Relaxed structures from a DFT study of the Cu adatom on fcc Cu(331)

They can include metastable forms and reference structures, such as a clean host or a free molecule. Learned potentials proposed many of the starting structures, and made any amorphous part.

A slab (Cu181), relaxed in r2SCAN with the first 108 atoms held:
181
Lattice="7.5851 11.0209 0 -7.5851 11.0209 0 0 0 26" pbc="T T F"
Cu -2.528 6.381 6.5
Cu 0 6.381 6.5
Cu 2.528 6.381 6.5
Cu -6.321 11.891 6.5
Cu -3.793 11.891 6.5
Cu -1.264 11.891 6.5
Cu 1.264 11.891 6.5
Cu 3.793 11.891 6.5
Cu 6.321 11.891 6.5
Cu -2.528 17.401 6.5
Cu 0 17.401 6.5
Cu 2.528 17.401 6.5
Cu -1.264 4.35 7.32
Cu 1.264 4.35 7.32
Cu -5.057 9.861 7.32
Cu -2.528 9.861 7.32
Cu 0 9.861 7.32
Cu 2.528 9.861 7.32
Cu 5.057 9.861 7.32
Cu -3.793 15.371 7.32
Cu -1.264 15.371 7.32
Cu 1.264 15.371 7.32
Cu 3.793 15.371 7.32
Cu 0 20.882 7.32
Cu 0 2.32 8.141
Cu -3.793 7.831 8.141
Cu -1.264 7.831 8.141
Cu 1.264 7.831 8.141
Cu 3.793 7.831 8.141
Cu -5.057 13.341 8.141
Cu -2.528 13.341 8.141
Cu 0 13.341 8.141
Cu 2.528 13.341 8.141
Cu 5.057 13.341 8.141
Cu -1.264 18.852 8.141
Cu 1.264 18.852 8.141
Cu -2.528 5.801 8.961
Cu 0 5.801 8.961
Cu 2.528 5.801 8.961
Cu -6.321 11.311 8.961
Cu -3.793 11.311 8.961
Cu -1.264 11.311 8.961
Cu 1.264 11.311 8.961
Cu 3.793 11.311 8.961
Cu 6.321 11.311 8.961
Cu -2.528 16.821 8.961
Cu 0 16.821 8.961
Cu 2.528 16.821 8.961
Cu -1.264 3.77 9.781
Cu 1.264 3.77 9.781
Cu -5.057 9.281 9.781
Cu -2.528 9.281 9.781
Cu 0 9.281 9.781
Cu 2.528 9.281 9.781
Cu 5.057 9.281 9.781
Cu -3.793 14.791 9.781
Cu -1.264 14.791 9.781
Cu 1.264 14.791 9.781
Cu 3.793 14.791 9.781
Cu 0 20.302 9.781
Cu 0 1.74 10.602
Cu -3.793 7.251 10.602
Cu -1.264 7.251 10.602
Cu 1.264 7.251 10.602
Cu 3.793 7.251 10.602
Cu -5.057 12.761 10.602
Cu -2.528 12.761 10.602
Cu 0 12.761 10.602
Cu 2.528 12.761 10.602
Cu 5.057 12.761 10.602
Cu -1.264 18.271 10.602
Cu 1.264 18.271 10.602
Cu -2.528 5.22 11.422
Cu 0 5.22 11.422
Cu 2.528 5.22 11.422
Cu -6.321 10.731 11.422
Cu -3.793 10.731 11.422
Cu -1.264 10.731 11.422
Cu 1.264 10.731 11.422
Cu 3.793 10.731 11.422
Cu 6.321 10.731 11.422
Cu -2.528 16.241 11.422
Cu 0 16.241 11.422
Cu 2.528 16.241 11.422
Cu -1.264 3.19 12.242
Cu 1.264 3.19 12.242
Cu -5.057 8.701 12.242
Cu -2.528 8.701 12.242
Cu 0 8.701 12.242
Cu 2.528 8.701 12.242
Cu 5.057 8.701 12.242
Cu -3.793 14.211 12.242
Cu -1.264 14.211 12.242
Cu 1.264 14.211 12.242
Cu 3.793 14.211 12.242
Cu 0 19.722 12.242
Cu 0 1.16 13.062
Cu -3.793 6.671 13.062
Cu -1.264 6.671 13.062
Cu 1.264 6.671 13.062
Cu 3.793 6.671 13.062
Cu -5.057 12.181 13.062
Cu -2.528 12.181 13.062
Cu 0 12.181 13.062
Cu 2.528 12.181 13.062
Cu 5.057 12.181 13.062
Cu -1.264 17.692 13.062
Cu 1.264 17.692 13.062
Cu -2.529 4.633 13.881
Cu 0 4.636 13.875
Cu 2.529 4.633 13.881
Cu -6.319 10.143 13.88
Cu -3.793 10.144 13.88
Cu -1.264 10.144 13.878
Cu 1.264 10.144 13.878
Cu 3.793 10.144 13.879
Cu 6.319 10.143 13.88
Cu -2.528 15.655 13.881
Cu 0 15.655 13.879
Cu 2.528 15.655 13.881
Cu -1.268 2.602 14.69
Cu 1.269 2.602 14.69
Cu -5.059 8.123 14.702
Cu -2.531 8.123 14.698
Cu 0 8.122 14.698
Cu 2.531 8.123 14.698
Cu 5.059 8.123 14.702
Cu -3.792 13.63 14.701
Cu -1.264 13.632 14.699
Cu 1.264 13.632 14.699
Cu 3.792 13.63 14.701
Cu 0 19.146 14.701
Cu 0 0.559 15.499
Cu -3.794 6.075 15.505
Cu -1.27 6.084 15.502
Cu 1.27 6.084 15.502
Cu 3.794 6.075 15.505
Cu -5.057 11.584 15.504
Cu -2.526 11.581 15.5
Cu 0 11.582 15.5
Cu 2.526 11.581 15.5
Cu 5.057 11.584 15.504
Cu -1.263 17.096 15.502
Cu 1.263 17.097 15.502
Cu 0 4.032 16.3
Cu -2.536 4.013 16.38
Cu 2.536 4.013 16.38
Cu -6.323 9.529 16.389
Cu -3.791 9.521 16.382
Cu -1.264 9.519 16.38
Cu 1.264 9.519 16.38
Cu 3.792 9.521 16.382
Cu 6.323 9.529 16.389
Cu -2.526 15.034 16.381
Cu 0 15.035 16.379
Cu 2.526 15.034 16.381
Cu -1.278 2.008 17.169
Cu 1.278 2.008 17.169
Cu -5.057 7.534 17.164
Cu -2.524 7.523 17.162
Cu 0 7.528 17.16
Cu 2.524 7.523 17.162
Cu 5.057 7.534 17.164
Cu -3.785 13.035 17.157
Cu -1.262 13.039 17.158
Cu 1.263 13.039 17.158
Cu 3.785 13.035 17.157
Cu 0 18.554 17.162
Cu 0 0.023 17.878
Cu -3.792 5.522 17.865
Cu -1.259 5.506 17.892
Cu 1.259 5.506 17.892
Cu 3.792 5.522 17.865
Cu -5.047 11.022 17.869
Cu -2.523 11.025 17.862
Cu 0 11.026 17.859
Cu 2.523 11.025 17.862
Cu 5.048 11.022 17.869
Cu -1.264 16.543 17.86
Cu 1.264 16.543 17.86
Cu 0 3.509 18.604
